Relaxed structures from a DFT study of Mo on Si's site at the Si core of the basal 90° Shockley partial in SiC (P63mc)

They can include metastable forms and reference structures, such as a clean host or a free molecule. Learned potentials proposed many of the starting structures, and made any amorphous part.

The defect in the dipole's cell (C448MoSi447, net moment 2 μB), relaxed in r2SCAN:
896
Lattice="19.5527 -20.1928 -1.5565 17.7566 20.1928 1.5522 0 0 12.3107" pbc="T T T"
Si 8.973 -2.385 -0.185
C 14.135 -10.447 -0.13
C 8.888 -5.503 -0.063
C 17.581 -17.967 -0.014
Si 19.373 -17.346 -0.011
C 19.46 -15.455 -0.014
Si 15.941 -14.8 -0.013
Si 21.248 -14.826 -0.012
C 15.971 -12.908 -0.012
C 21.293 -12.924 -0.015
Si 14.194 -12.302 -0.03
Si 19.523 -12.292 -0.014
Si 24.857 -12.31 -0.02
C 19.552 -10.398 -0.023
C 24.871 -10.398 -0.015
Si 12.398 -9.79 -0.036
Si 17.781 -9.765 -0.025
Si 23.091 -9.756 -0.013
Si 28.436 -9.76 -0.016
C 12.406 -7.914 -0.024
C 17.727 -7.87 -0.011
C 23.08 -7.844 -0.01
C 28.444 -7.831 -0.009
Si 8.88 -7.353 -0.036
Si 14.161 -7.254 -0.027
Si 19.496 -7.238 -0.01
Si 24.861 -7.198 -0.009
Si 30.236 -7.206 -0.017
C 14.122 -5.381 -0.02
C 19.44 -5.347 -0.008
C 24.831 -5.286 -0.004
C 30.262 -5.289 -0.021
Si 10.642 -4.885 -0.02
Si 5.407 -4.812 -0.021
Si 15.874 -4.74 -0.008
Si 21.205 -4.704 -0.01
Si 32.082 -4.69 -0.012
Si 26.621 -4.618 0.031
C 10.652 -3.054 -0.009
C 5.49 -2.926 -0.019
C 15.773 -2.85 0
C 21.088 -2.809 -0.012
C 32.164 -2.785 -0.017
Si 3.79 -2.239 0.011
Si 13.987 -2.249 0.002
Si 19.268 -2.193 -0.007
Si 24.642 -2.116 0.012
Si 30.376 -2.109 -0.029
C 13.784 -0.362 0.027
C 19.056 -0.309 -0.004
C 36.012 -0.305 -0.006
C 26.565 -2.684 0.091
C 4.055 -0.346 0.071
Si 5.932 0.243 0.122
Si 11.99 0.231 0.071
Si 27.168 0.535 0.372
Si 9.405 0.206 1.202
C 8.071 -3.027 1.362
Si 25.077 0.534 1.404
C 8.968 2.096 1.413
C 20.233 -17.982 1.533
C 22.123 -15.468 1.529
C 16.81 -15.435 1.527
Si 23.923 -14.852 1.521
Si 18.595 -14.821 1.527
C 13.324 -12.886 1.528
C 18.646 -12.934 1.527
C 23.959 -12.94 1.521
Si 16.882 -12.31 1.526
Si 22.185 -12.297 1.525
C 11.544 -10.408 1.526
C 17.004 -10.446 1.526
C 22.202 -10.395 1.527
C 27.543 -10.408 1.522
Si 9.765 -9.807 1.524
Mo 15.09 -9.776 1.527
Si 20.422 -9.762 1.528
Si 25.765 -9.754 1.525
C 9.761 -7.942 1.511
C 20.396 -7.861 1.529
C 25.765 -7.832 1.529
C 15.059 -7.746 1.524
Si 11.527 -7.324 1.525
Si 16.84 -7.229 1.528
Si 22.172 -7.225 1.529
Si 27.551 -7.188 1.534
C 6.255 -5.456 1.516
C 11.508 -5.462 1.529
C 16.784 -5.347 1.531
C 22.121 -5.33 1.531
C 27.559 -5.268 1.546
Si 8.028 -4.876 1.457
Si 13.239 -4.778 1.529
Si 18.535 -4.713 1.531
Si 23.894 -4.675 1.533
Si 29.386 -4.656 1.532
C 2.889 -2.872 1.541
C 13.165 -2.889 1.541
C 18.417 -2.823 1.534
C 23.777 -2.781 1.536
C 29.456 -2.76 1.533
Si 6.372 -2.358 1.526
Si 11.394 -2.307 1.526
Si 16.611 -2.212 1.541
Si 21.94 -2.174 1.533
Si 33.118 -2.175 1.527
C 21.692 -0.292 1.53
C 33.362 -0.283 1.501
Si 19.893 0.33 1.54
Si 35.163 0.334 1.524
Si 29.926 0.392 1.524
C 14.382 2.18 1.55
C 19.724 2.222 1.542
Si 5.183 2.796 1.544
Si 10.753 2.759 1.515
Si 16.153 2.823 1.545
Si 21.468 2.866 1.54
Si 31.858 2.89 1.543
C 5.251 4.697 1.535
C 10.688 4.661 1.53
C 16.067 4.714 1.542
C 21.395 4.75 1.545
C 31.92 4.777 1.541
Si 7.058 5.308 1.508
Si 12.47 5.317 1.539
Si 17.837 5.356 1.543
Si 28.424 5.456 1.548
C 7.081 7.23 1.526
C 12.445 7.227 1.54
C 17.797 7.251 1.543
C 23.116 7.282 1.547
C 28.424 7.321 1.542
Si 10.656 7.855 1.537
Si 16.012 7.87 1.543
Si 21.34 7.887 1.544
Si 26.648 7.915 1.548
C 10.66 9.773 1.541
C 16.006 9.765 1.544
C 21.326 9.765 1.543
C 26.637 9.776 1.537
Si 14.229 10.402 1.544
Si 19.556 10.396 1.543
Si 24.862 10.383 1.54
C 14.252 12.309 1.546
C 19.57 12.287 1.544
C 24.863 12.251 1.535
Si 16.04 12.929 1.546
Si 21.345 12.899 1.542
C 16.096 14.823 1.549
C 21.388 14.78 1.543
Si 17.892 15.449 1.549
Si 27.662 -2.094 1.607
C 11.154 -0.418 1.592
C 1.345 -0.318 1.551
C 16.392 -0.327 1.558
Si 3.152 0.302 1.567
Si 14.57 0.288 1.583
C 3.354 2.193 1.55
C 30.083 2.286 1.558
C 24.909 2.386 1.551
Si 26.661 2.99 1.602
C 26.663 4.846 1.574
Si 23.145 5.404 1.551
C 18.005 17.345 1.555
Si 16.257 17.993 1.552
C 28.156 -0.24 1.737
C 6.745 -0.522 1.758
C 8.277 -0.526 2.471
Si 8.807 -2.357 2.905
Si 8.879 -7.34 3.045
C 8.876 -5.479 3.02
Si 10.616 -4.83 3.049
Si 24.683 -2.119 3.044
C 30.82 -0.251 3.014
C 24.409 -0.237 3.001
Si 22.553 0.36 3.049
Si 7.942 2.72 2.971
C 7.955 4.642 3.026
C 17.576 -17.966 3.066
Si 19.369 -17.345 3.071
C 19.457 -15.454 3.07
Si 15.951 -14.787 3.068
Si 21.246 -14.825 3.067
C 15.978 -12.9 3.067
C 21.291 -12.923 3.066
Si 14.196 -12.305 3.087
Si 19.522 -12.292 3.068
Si 24.859 -12.312 3.058
C 19.551 -10.399 3.078
C 24.873 -10.399 3.064
Si 12.401 -9.795 3.086
Si 17.78 -9.767 3.081
Si 23.092 -9.756 3.067
Si 28.435 -9.76 3.064
C 12.413 -7.924 3.063
C 17.726 -7.872 3.067
C 23.08 -7.845 3.068
C 28.444 -7.83 3.074
Si 14.163 -7.256 3.076
Si 19.495 -7.239 3.069
Si 24.862 -7.199 3.068
Si 30.236 -7.206 3.075
C 14.125 -5.382 3.074
C 19.439 -5.349 3.071
C 24.834 -5.289 3.069
C 30.264 -5.289 3.084
Si 5.408 -4.818 3.065
Si 15.874 -4.738 3.071
Si 21.203 -4.706 3.071
Si 32.089 -4.698 3.074
Si 26.624 -4.621 3.075
C 5.495 -2.94 3.073
C 10.574 -2.934 3.056
C 15.77 -2.846 3.078
C 21.082 -2.814 3.071
C 32.184 -2.803 3.078
C 26.573 -2.688 3.078
Si 3.785 -2.248 3.08
Si 13.978 -2.243 3.086
Si 19.265 -2.195 3.075
Si 30.414 -2.113 3.07
C 3.973 -0.35 3.11
C 13.699 -0.362 3.14
C 19.046 -0.312 3.073
C 36.002 -0.303 3.075
Si 5.766 0.24 3.146
Si 0.505 0.319 3.093
Si 17.246 0.314 3.086
Si 32.564 0.359 3.052
C 6.069 2.131 3.067
C 11.662 2.122 3.086
C 17.07 2.207 3.082
C 22.353 2.247 3.081
C 32.711 2.253 3.076
C 27.526 2.375 3.149
Si 2.489 2.829 3.092
Si 13.453 2.784 3.089
Si 18.824 2.845 3.079
Si 24.069 2.929 3.101
Si 34.487 2.868 3.076
Si 29.276 2.996 3.093
C 13.377 4.683 3.08
C 18.74 4.731 3.081
C 24.029 4.801 3.101
C 29.298 4.848 3.083
Si 9.76 5.28 3.065
Si 15.157 5.336 3.082
Si 20.499 5.374 3.082
Si 25.781 5.444 3.107
Si 31.068 5.431 3.082
C 9.76 7.209 3.075
C 15.122 7.239 3.082
C 20.461 7.263 3.083
C 25.767 7.311 3.091
Si 7.981 7.864 3.069
Si 13.334 7.861 3.081
Si 18.682 7.878 3.082
Si 23.991 7.903 3.086
Si 29.308 7.919 3.082
C 13.333 9.767 3.083
C 18.67 9.765 3.082
C 23.979 9.77 3.08
Si 11.554 10.419 3.081
Si 16.898 10.399 3.082
Si 22.208 10.39 3.081
C 11.57 12.343 3.085
C 16.918 12.297 3.084
C 22.214 12.27 3.08
Si 18.699 12.918 3.084
Si 23.988 12.868 3.074
Si 13.367 12.951 3.084
C 18.753 14.807 3.087
C 13.413 14.851 3.085
Si 20.538 15.427 3.085
Si 15.223 15.466 3.087
C 15.329 17.365 3.088
Si 18.912 17.978 3.095
C 14.138 -10.45 3.184
Si 11.82 0.223 3.187
Si 27.875 0.563 3.443
Si 8.338 0.214 4.293
C 8.056 -3.006 4.496
Si 29.97 0.537 4.472
C 8.796 2.082 4.503
C 20.233 -17.981 4.608
Si 22.039 -17.36 4.611
C 22.122 -15.465 4.604
C 16.806 -15.437 4.607
Si 18.586 -14.811 4.607
Si 23.922 -14.85 4.597
C 13.311 -12.91 4.622
C 18.625 -12.913 4.605
C 23.959 -12.939 4.598
Si 16.858 -12.28 4.606
Si 22.185 -12.295 4.604
C 11.523 -10.414 4.619
C 16.863 -10.395 4.607
C 22.204 -10.395 4.609
C 27.542 -10.409 4.6
Si 9.757 -9.809 4.606
Si 15.08 -9.773 4.637
Si 20.427 -9.76 4.612
Si 25.765 -9.753 4.603
C 9.76 -7.945 4.585
C 15.06 -7.888 4.607
C 20.399 -7.859 4.608
C 25.764 -7.83 4.608
Si 11.523 -7.32 4.592
Si 16.825 -7.255 4.606
Si 22.175 -7.221 4.608
Si 27.547 -7.178 4.613
C 6.255 -5.462 4.597
C 11.504 -5.455 4.584
C 16.771 -5.369 4.608
C 22.128 -5.324 4.609
C 27.536 -5.244 4.625
Si 8.018 -4.867 4.556
Si 13.242 -4.785 4.609
Si 18.527 -4.724 4.609
Si 23.906 -4.668 4.607
Si 29.34 -4.605 4.609
C 2.891 -2.866 4.621
C 13.178 -2.908 4.616
C 18.411 -2.831 4.612
C 23.811 -2.765 4.599
C 29.338 -2.631 4.605
Si 11.412 -2.359 4.627
Si 6.375 -2.299 4.609
Si 16.611 -2.213 4.617
Si 21.951 -2.172 4.603
Si 33.129 -2.176 4.609
C 1.36 -0.318 4.641
C 16.405 -0.328 4.624
C 21.693 -0.292 4.58
C 33.362 -0.284 4.606
Si 14.595 0.29 4.641
Si 19.891 0.33 4.602
Si 35.16 0.335 4.617
Si 25.118 0.386 4.6
C 3.369 2.188 4.635
C 14.398 2.183 4.623
C 19.719 2.222 4.617
C 24.956 2.285 4.632
C 30.141 2.388 4.621
Si 10.683 2.686 4.599
Si 5.203 2.782 4.628
Si 16.161 2.826 4.621
Si 21.461 2.866 4.617
Si 31.892 2.933 4.618
C 10.655 4.621 4.61
C 5.258 4.687 4.615
C 16.072 4.715 4.62
C 21.392 4.751 4.621
C 26.661 4.832 4.649
C 31.94 4.806 4.62
Si 7.066 5.295 4.588
Si 12.453 5.297 4.616
Si 17.84 5.357 4.62
Si 23.139 5.416 4.627
Si 28.424 5.445 4.631
C 7.084 7.222 4.604
C 12.436 7.217 4.618
C 17.799 7.252 4.621
C 23.112 7.29 4.624
C 28.424 7.315 4.623
Si 10.654 7.855 4.614
Si 16.014 7.871 4.62
Si 21.337 7.89 4.622
Si 26.648 7.914 4.627
C 10.66 9.773 4.618
C 16.007 9.766 4.621
C 21.324 9.767 4.62
C 26.637 9.774 4.617
Si 14.23 10.405 4.621
Si 19.555 10.396 4.621
Si 24.863 10.384 4.617
C 14.251 12.312 4.623
C 19.569 12.286 4.622
C 24.864 12.255 4.612
Si 16.04 12.93 4.623
Si 21.344 12.898 4.62
C 16.096 14.824 4.625
C 21.387 14.779 4.622
Si 17.892 15.451 4.626
C 18.004 17.349 4.632
Si 16.254 17.994 4.63
Si 27.381 -2.065 4.673
C 6.593 -0.402 4.688
Si 3.18 0.297 4.667
Si 26.667 2.971 4.676
C 11.022 -0.531 4.837
C 26.893 -0.234 4.799
C 9.48 -0.552 5.513
Si 8.972 -2.385 5.971
C 17.581 -17.966 6.142
Si 19.372 -17.343 6.146
C 19.457 -15.45 6.145
Si 15.939 -14.797 6.144
Si 21.246 -14.824 6.144
C 15.969 -12.905 6.144
C 21.287 -12.921 6.142
Si 14.202 -12.279 6.148
Si 19.515 -12.288 6.143
Si 24.857 -12.31 6.136
C 19.527 -10.395 6.145
C 24.872 -10.398 6.142
Si 12.422 -9.791 6.146
Si 17.747 -9.764 6.146
Si 23.093 -9.755 6.145
Si 28.436 -9.76 6.139
C 12.409 -7.916 6.137
C 17.723 -7.871 6.145
C 23.08 -7.844 6.146
C 28.444 -7.831 6.146
Si 8.878 -7.352 6.121
Si 14.168 -7.279 6.145
Si 19.493 -7.239 6.146
Si 24.862 -7.197 6.147
Si 30.236 -7.206 6.138
C 8.886 -5.503 6.093
C 14.127 -5.401 6.147
C 19.437 -5.349 6.147
C 30.262 -5.289 6.134
Si 10.64 -4.885 6.137
Si 5.407 -4.812 6.134
Si 15.873 -4.746 6.149
Si 21.203 -4.705 6.146
Si 32.083 -4.69 6.144
C 10.65 -3.053 6.147
C 5.489 -2.926 6.136
C 21.086 -2.81 6.144
C 32.165 -2.785 6.139
Si 19.266 -2.196 6.15
Si 30.376 -2.109 6.126
C 24.232 -0.261 6.104
C 36.012 -0.305 6.15
C 30.643 -0.218 6.079
Si 22.489 0.351 6.129
Si 32.498 0.368 6.124
C 11.689 2.123 6.142
Si 7.953 2.723 6.09
C 7.959 4.646 6.125
Si 9.76 5.284 6.144
Si 7.981 7.864 6.146
C 14.199 -10.405 6.162
C 24.832 -5.285 6.152
Si 26.621 -4.618 6.186
C 15.773 -2.854 6.156
C 26.565 -2.684 6.247
Si 3.789 -2.238 6.166
Si 13.987 -2.248 6.16
Si 24.642 -2.116 6.167
C 13.784 -0.362 6.183
C 4.055 -0.346 6.226
C 19.055 -0.311 6.153
Si 11.99 0.231 6.226
Si 0.501 0.321 6.168
Si 17.241 0.313 6.166
C 6.1 2.14 6.184
C 17.067 2.206 6.163
C 22.344 2.246 6.152
C 32.699 2.254 6.155
C 27.512 2.351 6.227
Si 13.465 2.797 6.153
Si 18.824 2.842 6.159
Si 24.064 2.933 6.155
Si 29.266 2.942 6.176
Si 34.482 2.865 6.158
C 13.382 4.69 6.155
C 18.74 4.73 6.16
C 24.026 4.802 6.159
C 29.288 4.813 6.169
Si 15.16 5.34 6.157
Si 20.499 5.373 6.161
Si 25.78 5.441 6.181
Si 31.058 5.412 6.166
C 9.761 7.211 6.152
C 15.124 7.241 6.158
C 20.461 7.262 6.16
C 25.766 7.309 6.167
Si 13.335 7.86 6.156
Si 18.682 7.878 6.16
Si 23.99 7.903 6.163
Si 29.303 7.916 6.164
C 13.334 9.765 6.158
C 18.67 9.765 6.16
C 23.978 9.77 6.157
Si 11.557 10.415 6.158
Si 16.897 10.399 6.16
Si 22.207 10.39 6.158
C 11.576 12.332 6.163
C 16.917 12.298 6.162
C 22.214 12.27 6.158
Si 13.37 12.948 6.164
Si 18.698 12.918 6.161
Si 23.988 12.866 6.153
C 13.419 14.847 6.167
C 18.753 14.809 6.164
Si 20.538 15.43 6.163
Si 15.226 15.465 6.166
C 15.336 17.363 6.169
Si 18.913 17.979 6.175
Si 5.932 0.243 6.278
Si 27.168 0.535 6.527
Si 9.405 0.206 7.357
C 8.069 -3.027 7.518
Si 8.026 -4.876 7.612
Si 25.077 0.534 7.56
C 8.968 2.097 7.568
C 20.233 -17.981 7.688
C 22.122 -15.466 7.684
C 16.807 -15.433 7.682
Si 23.922 -14.851 7.677
Si 18.586 -14.808 7.682
C 13.321 -12.888 7.683
C 18.625 -12.912 7.682
C 23.957 -12.939 7.676
Si 16.857 -12.281 7.682
Si 22.182 -12.295 7.68
C 11.54 -10.413 7.681
C 16.862 -10.397 7.682
C 22.197 -10.394 7.682
C 27.545 -10.408 7.678
Si 9.764 -9.808 7.679
Si 15.083 -9.775 7.682
Si 20.414 -9.761 7.683
Si 25.767 -9.754 7.68
C 9.76 -7.943 7.666
C 15.063 -7.891 7.68
C 20.395 -7.861 7.684
C 25.766 -7.831 7.684
Si 11.525 -7.324 7.681
Si 16.825 -7.255 7.684
Si 22.171 -7.225 7.685
Si 27.552 -7.187 7.69
C 6.253 -5.456 7.671
C 11.506 -5.462 7.684
C 16.772 -5.369 7.687
C 22.12 -5.33 7.686
C 27.559 -5.268 7.702
Si 13.239 -4.783 7.684
Si 18.527 -4.725 7.687
Si 23.894 -4.675 7.689
Si 29.386 -4.656 7.688
C 2.889 -2.872 7.697
C 13.165 -2.892 7.696
C 18.412 -2.831 7.689
C 23.776 -2.781 7.691
C 29.456 -2.76 7.688
Si 6.371 -2.358 7.681
Si 11.394 -2.308 7.681
Si 16.61 -2.214 7.696
Si 21.939 -2.174 7.688
Si 33.119 -2.175 7.682
C 11.154 -0.418 7.747
C 1.346 -0.318 7.707
C 16.391 -0.329 7.713
C 21.692 -0.292 7.686
C 33.362 -0.283 7.655
Si 3.153 0.302 7.723
Si 14.57 0.289 7.738
Si 19.893 0.329 7.695
Si 35.163 0.335 7.679
Si 29.927 0.392 7.679
C 3.355 2.193 7.707
C 14.382 2.181 7.705
C 19.724 2.221 7.697
C 30.083 2.285 7.714
C 24.909 2.385 7.707
Si 5.183 2.797 7.7
Si 10.753 2.759 7.67
Si 16.153 2.824 7.701
Si 21.467 2.865 7.695
Si 31.859 2.888 7.7
C 5.251 4.697 7.691
C 10.689 4.661 7.686
C 16.067 4.714 7.698
C 21.394 4.75 7.7
C 26.662 4.844 7.729
C 31.922 4.772 7.701
Si 7.058 5.308 7.664
Si 12.47 5.317 7.694
Si 17.837 5.356 7.698
Si 23.144 5.403 7.706
Si 28.422 5.454 7.704
C 7.081 7.23 7.682
C 12.445 7.227 7.696
C 17.797 7.251 7.698
C 23.115 7.282 7.702
C 28.418 7.318 7.7
Si 10.656 7.855 7.693
Si 16.013 7.87 7.698
Si 21.339 7.887 7.699
Si 26.644 7.914 7.705
C 10.66 9.773 7.697
C 16.006 9.765 7.699
C 21.325 9.765 7.697
C 26.63 9.775 7.698
Si 14.23 10.402 7.699
Si 19.555 10.396 7.698
Si 24.858 10.383 7.697
C 14.252 12.309 7.702
C 19.57 12.287 7.7
C 24.861 12.251 7.691
Si 16.04 12.929 7.702
Si 21.345 12.899 7.697
C 16.096 14.823 7.704
C 21.388 14.78 7.698
Si 17.892 15.449 7.705
C 18.006 17.345 7.711
Si 16.257 17.993 7.707
Si 27.662 -2.094 7.763
Si 26.66 2.989 7.758
C 6.745 -0.522 7.913
C 28.156 -0.241 7.893
C 8.276 -0.526 8.626
Si 8.806 -2.356 9.06
Si 7.942 2.72 9.127
C 17.576 -17.966 9.221
Si 19.368 -17.342 9.224
C 19.454 -15.449 9.222
Si 15.95 -14.784 9.222
Si 21.243 -14.823 9.221
C 15.976 -12.898 9.222
C 21.285 -12.92 9.219
Si 14.205 -12.281 9.219
Si 19.514 -12.288 9.221
Si 24.859 -12.311 9.213
C 14.201 -10.407 9.202
C 19.526 -10.395 9.221
C 24.874 -10.399 9.217
Si 12.424 -9.795 9.214
Si 17.746 -9.765 9.22
Si 23.093 -9.756 9.219
Si 28.436 -9.76 9.22
C 12.415 -7.926 9.213
C 17.722 -7.873 9.222
C 23.081 -7.844 9.222
C 28.444 -7.83 9.229
Si 8.877 -7.339 9.199
Si 14.17 -7.28 9.215
Si 19.492 -7.24 9.223
Si 24.862 -7.199 9.223
Si 30.236 -7.206 9.231
C 8.875 -5.479 9.174
C 14.13 -5.402 9.218
C 19.436 -5.351 9.226
C 24.834 -5.289 9.224
C 30.264 -5.289 9.239
Si 5.407 -4.818 9.22
Si 10.614 -4.829 9.203
Si 15.873 -4.744 9.226
Si 21.201 -4.707 9.225
Si 32.089 -4.698 9.229
Si 26.624 -4.621 9.231
C 5.495 -2.94 9.228
C 10.572 -2.934 9.211
C 15.769 -2.85 9.233
C 21.08 -2.815 9.226
C 32.184 -2.803 9.234
C 26.573 -2.688 9.233
Si 3.785 -2.248 9.236
Si 13.978 -2.242 9.239
Si 19.263 -2.198 9.229
Si 24.683 -2.119 9.199
Si 30.414 -2.113 9.225
C 19.045 -0.314 9.228
C 30.821 -0.251 9.17
C 36.002 -0.303 9.23
C 24.409 -0.237 9.156
Si 0.505 0.32 9.249
Si 17.246 0.313 9.24
Si 22.553 0.36 9.204
Si 32.565 0.357 9.207
C 6.069 2.131 9.222
C 11.662 2.122 9.241
C 17.07 2.206 9.237
C 22.352 2.247 9.236
C 32.712 2.25 9.232
Si 2.489 2.83 9.248
Si 13.453 2.785 9.245
Si 18.824 2.845 9.234
Si 34.486 2.869 9.232
Si 29.276 2.995 9.248
C 7.956 4.642 9.181
C 13.377 4.683 9.236
C 18.74 4.731 9.236
C 29.298 4.847 9.238
Si 9.76 5.28 9.22
Si 15.157 5.336 9.237
Si 20.499 5.374 9.238
Si 31.068 5.431 9.237
C 9.761 7.209 9.23
C 15.122 7.24 9.237
C 20.461 7.263 9.238
C 25.763 7.309 9.246
Si 7.981 7.864 9.225
Si 13.334 7.861 9.237
Si 18.682 7.879 9.237
Si 23.988 7.903 9.241
Si 29.305 7.915 9.237
C 13.333 9.768 9.238
C 18.67 9.765 9.237
C 23.974 9.769 9.235
Si 11.555 10.419 9.236
Si 16.897 10.399 9.238
Si 22.205 10.39 9.236
C 11.57 12.343 9.24
C 16.918 12.297 9.24
C 22.213 12.27 9.236
Si 18.698 12.918 9.239
Si 23.986 12.869 9.229
Si 13.367 12.951 9.239
C 18.753 14.807 9.242
C 13.413 14.851 9.24
Si 20.538 15.427 9.24
Si 15.223 15.466 9.242
C 15.33 17.364 9.244
C 3.973 -0.35 9.265
C 13.699 -0.361 9.294
Si 5.766 0.241 9.301
Si 11.82 0.223 9.342
C 27.525 2.374 9.304
Si 24.069 2.929 9.256
C 24.027 4.8 9.256
Si 25.779 5.443 9.262
Si 18.912 17.978 9.25
Si 27.875 0.562 9.599
Si 8.338 0.214 10.448
Si 29.97 0.537 10.627
C 13.311 -12.91 10.747
C 11.523 -10.414 10.742
Si 9.757 -9.809 10.746
Si 15.08 -9.773 10.727
C 9.76 -7.944 10.737
Si 11.523 -7.32 10.741
C 11.504 -5.454 10.735
Si 8.018 -4.867 10.711
C 8.056 -3.006 10.651
C 21.692 -0.292 10.735
C 8.796 2.082 10.658
Si 7.066 5.295 10.743
C 20.233 -17.981 10.761
Si 22.039 -17.36 10.765
C 22.122 -15.465 10.757
C 16.806 -15.437 10.76
Si 18.586 -14.811 10.762
Si 23.922 -14.85 10.751
C 18.625 -12.913 10.761
C 23.959 -12.939 10.751
Si 16.858 -12.28 10.761
Si 22.185 -12.295 10.756
C 16.863 -10.395 10.76
C 22.204 -10.395 10.755
C 27.542 -10.409 10.755
Si 20.426 -9.76 10.754
Si 25.765 -9.753 10.758
C 15.06 -7.887 10.755
C 20.399 -7.859 10.76
C 25.764 -7.83 10.763
Si 16.825 -7.255 10.761
Si 22.175 -7.221 10.761
Si 27.547 -7.178 10.768
C 6.255 -5.462 10.753
C 16.771 -5.369 10.764
C 22.128 -5.324 10.763
C 27.536 -5.244 10.78
Si 13.242 -4.785 10.752
Si 18.527 -4.724 10.765
Si 23.906 -4.668 10.762
Si 29.34 -4.605 10.764
C 2.891 -2.866 10.777
C 13.178 -2.908 10.765
C 18.411 -2.831 10.768
C 23.811 -2.766 10.754
C 29.338 -2.631 10.76
Si 11.412 -2.36 10.78
Si 6.375 -2.299 10.764
Si 16.611 -2.213 10.772
Si 21.951 -2.172 10.758
Si 33.129 -2.176 10.764
Si 27.38 -2.065 10.829
C 6.593 -0.402 10.843
C 1.361 -0.318 10.796
C 16.405 -0.328 10.778
C 33.362 -0.284 10.762
Si 3.18 0.297 10.822
Si 14.595 0.29 10.795
Si 19.891 0.33 10.756
Si 35.16 0.336 10.772
Si 25.117 0.386 10.755
C 3.369 2.188 10.789
C 14.398 2.183 10.778
C 19.719 2.222 10.771
C 24.956 2.284 10.788
C 30.141 2.387 10.777
Si 10.683 2.686 10.754
Si 5.203 2.782 10.783
Si 16.161 2.826 10.776
Si 21.461 2.866 10.772
Si 31.893 2.931 10.772
Si 26.667 2.971 10.831
C 10.655 4.621 10.765
C 5.258 4.687 10.77
C 16.072 4.715 10.775
C 21.391 4.751 10.776
C 26.659 4.831 10.804
C 31.942 4.801 10.771
Si 12.453 5.297 10.771
Si 17.84 5.357 10.775
Si 23.138 5.416 10.783
Si 28.422 5.444 10.785
C 7.084 7.222 10.759
C 12.437 7.217 10.773
C 17.799 7.252 10.776
C 23.111 7.29 10.78
C 28.418 7.311 10.776
Si 10.654 7.855 10.77
Si 16.014 7.871 10.775
Si 21.337 7.89 10.777
Si 26.645 7.913 10.78
C 10.66 9.773 10.774
C 16.007 9.766 10.776
C 21.323 9.767 10.776
C 26.63 9.773 10.767
Si 14.23 10.405 10.776
Si 19.554 10.396 10.777
Si 24.859 10.384 10.77
C 14.251 12.311 10.778
C 19.569 12.286 10.778
C 24.862 12.255 10.767
Si 16.04 12.93 10.779
Si 21.344 12.898 10.776
C 16.096 14.824 10.781
C 21.387 14.779 10.777
Si 17.892 15.45 10.782
C 18.004 17.348 10.788
Si 16.254 17.994 10.785
C 11.023 -0.531 10.991
C 26.892 -0.234 10.954
C 9.481 -0.553 11.669
C 30.643 -0.218 12.234
Si 7.953 2.723 12.246
C 24.232 -0.261 12.259
Si 0.501 0.321 12.322
Si 17.241 0.314 12.321
Si 22.488 0.351 12.285
Si 32.497 0.369 12.28
C 6.1 2.14 12.339
C 11.689 2.123 12.297
C 17.067 2.206 12.318
C 22.344 2.246 12.307
C 32.699 2.254 12.31
Si 13.465 2.796 12.308
Si 18.824 2.842 12.314
Si 24.064 2.933 12.31
Si 29.266 2.942 12.331
Si 34.482 2.865 12.313
C 7.959 4.646 12.281
C 13.382 4.689 12.311
C 18.74 4.73 12.315
C 24.026 4.802 12.314
C 29.288 4.813 12.323
Si 9.76 5.284 12.3
Si 15.16 5.339 12.312
Si 20.499 5.373 12.316
Si 25.78 5.441 12.336
Si 31.058 5.412 12.308
C 9.761 7.211 12.307
C 15.124 7.241 12.313
C 20.461 7.262 12.316
C 25.766 7.309 12.323
Si 7.981 7.864 12.301
Si 13.335 7.86 12.311
Si 18.682 7.878 12.316
Si 23.99 7.903 12.318
Si 29.303 7.916 12.31
C 13.334 9.765 12.313
C 18.67 9.765 12.316
C 23.978 9.77 12.313
Si 11.557 10.415 12.314
Si 16.897 10.399 12.316
Si 22.207 10.39 12.314
C 11.576 12.332 12.318
C 16.918 12.298 12.317
C 22.214 12.27 12.313
Si 13.37 12.948 12.319
Si 18.698 12.918 12.317
Si 23.988 12.866 12.308
C 13.419 14.847 12.322
C 18.753 14.809 12.319
Si 20.538 15.43 12.319
Si 15.226 15.465 12.321
C 15.336 17.363 12.324
Si 18.913 17.979 12.33
C 27.512 2.351 12.383
